Relaxed surfaces of Co3Cu5 (R-3m)

Miller indices refer to the conventional cell with roughly a = 2.5 Å, c = 98.8 Å. A slab's termination, or an adsorbate's site, needn't be the most stable one. Unless it was free, the lattice is the bulk crystal's, which may come from another functional.

A (0001) slab (6 Co and 10 Cu atoms, net moment 11.1 μB), relaxed in r2SCAN with the first 10 atoms held:
16
Lattice="2.5065 0 0 -1.2533 2.1707 0 0 0 44.966" pbc="T T F"
Cu 0 0 13.295
Cu 0 1.447 15.37
Cu 1.253 0.724 17.445
Cu 0 0 19.522
Cu 0 1.447 21.601
Co 1.253 0.724 23.693
Co 0 0 25.675
Co 0 1.447 27.702
Co 1.253 0.724 29.716
Co 0 0 31.743
Cu 0 0 7.079
Cu 0 1.447 9.134
Cu 1.253 0.724 11.21
Co 0 1.447 33.734
Cu 1.253 0.724 35.819
Cu 0 0 37.874

A (0001) slab (6 Co and 10 Cu atoms, net moment 11 μB), relaxed in r2SCAN with the first 10 atoms held:
16
Lattice="2.5065 0 0 -1.2533 2.1707 0 0 0 44.9682" pbc="T T F"
Cu 0 0 13.295
Cu 0 1.447 15.37
Cu 1.253 0.724 17.447
Cu 0 0 19.526
Co 0 1.447 21.618
Co 1.253 0.724 23.6
Co 0 0 25.627
Co 0 1.447 27.641
Co 1.253 0.724 29.668
Co 0 0 31.651
Cu 0 0 7.072
Cu 0 1.447 9.128
Cu 1.253 0.724 11.205
Cu 0 1.447 33.743
Cu 1.253 0.724 35.818
Cu 0 0 37.875

A (1 0 -1 10) slab (30 Co and 50 Cu atoms, net moment 54.8 μB), relaxed in r2SCAN:
80
Lattice="2.5065 0 0 0 33.6894 0 0 0 24.5135" pbc="T T F"
Cu 1.253 6.75 7.078
Cu 0 23.802 7.247
Cu 0 8.879 7.308
Cu 1.253 11.025 7.603
Co 1.253 25.951 7.564
Co 0 27.984 7.832
Cu 0 13.186 7.871
Co 1.253 30.072 8.044
Cu 1.253 15.353 8.134
Co 0 32.17 8.256
Cu 0 17.525 8.395
Co 1.253 0.585 8.471
Co 0 2.691 8.7
Cu 1.253 4.883 8.734
Cu 1.253 19.706 8.66
Cu 0 21.891 8.897
Cu 0 7.081 9.138
Cu 1.253 24.081 9.322
Cu 1.253 9.293 9.444
Co 0 26.32 9.596
Cu 0 11.473 9.728
Co 1.253 28.407 9.856
Cu 1.253 13.651 9.994
Co 0 30.533 10.056
Cu 0 15.83 10.255
Co 1.253 32.645 10.267
Co 0 1.071 10.481
Cu 1.253 18.015 10.513
Co 1.253 3.181 10.702
Cu 0 20.204 10.777
Cu 0 5.374 10.926
Cu 1.253 22.374 11.098
Cu 1.253 7.574 11.262
Cu 0 24.568 11.444
Cu 0 9.763 11.586
Co 1.253 26.764 11.715
Cu 1.253 11.94 11.866
Co 0 28.859 11.947
Cu 0 14.12 12.128
Co 1.253 30.995 12.154
Cu 1.253 16.305 12.386
Co 0 33.12 12.359
Co 1.253 1.567 12.566
Cu 0 18.486 12.647
Co 0 3.662 12.798
Cu 1.253 20.662 12.928
Cu 1.253 5.858 13.07
Cu 0 22.852 13.252
Cu 0 8.051 13.416
Cu 1.253 25.052 13.588
Cu 1.253 10.222 13.737
Co 0 27.245 13.811
Cu 0 12.411 14.001
Co 1.253 29.355 14.033
Co 0 31.47 14.247
Cu 1.253 14.596 14.258
Cu 0 16.775 14.52
Co 1.253 33.582 14.457
Co 0 2.019 14.657
Cu 1.253 18.953 14.786
Co 1.253 4.106 14.918
Cu 0 21.133 15.069
Cu 0 6.345 15.192
Cu 1.253 23.345 15.376
Cu 1.253 8.535 15.617
Cu 0 25.543 15.779
Co 1.253 27.734 15.814
Cu 0 10.72 15.854
Co 0 29.841 16.042
Cu 1.253 12.901 16.118
Co 1.253 31.945 16.257
Cu 0 15.073 16.38
Co 0 0.354 16.469
Cu 1.253 17.24 16.643
Co 1.253 2.442 16.682
Co 0 4.475 16.949
Cu 0 19.401 16.911
Cu 1.253 21.547 17.205
Cu 1.253 6.624 17.267
Cu 0 23.676 17.435
